Relaxed surfaces of AlTaN2 (P63/mmc)

Miller indices refer to the conventional cell with roughly a = 2.9 Å, c = 9.9 Å. A slab's termination, or an adsorbate's site, needn't be the most stable one. Unless it was free, the lattice is the bulk crystal's, which may come from another functional.

A (0001) slab (8 Al, 16 N and 8 Ta atoms), relaxed in r2SCAN:
32
Lattice="2.9092 0 0 0 5.0388 0 0 0 35.4519" pbc="T T F"
Al 0 4.95 7.713
N 1.455 0.751 8.623
N 0 3.417 8.766
Ta 0 1.719 9.951
Ta 1.455 4.178 10.05
N 1.455 0.854 11.456
N 0 3.346 11.482
Al 0 0.012 12.575
Al 1.455 2.509 12.583
N 0 1.678 13.73
N 1.455 4.203 13.726
Ta 1.455 0.84 15.159
Ta 0 3.361 15.156
N 0 1.68 16.597
N 1.455 4.199 16.597
Al 0 0 17.726
Al 1.455 2.52 17.726
N 1.455 0.839 18.855
N 0 3.359 18.855
Ta 0 1.68 20.293
Ta 1.455 4.198 20.296
N 1.455 0.841 21.722
N 0 3.356 21.726
Al 0 0.01 22.869
Al 1.455 2.508 22.877
N 0 1.666 23.996
N 1.455 4.212 23.97
Ta 0 3.38 25.402
Ta 1.455 0.801 25.501
N 1.455 4.141 26.686
N 0 1.768 26.829
Al 1.455 2.608 27.739
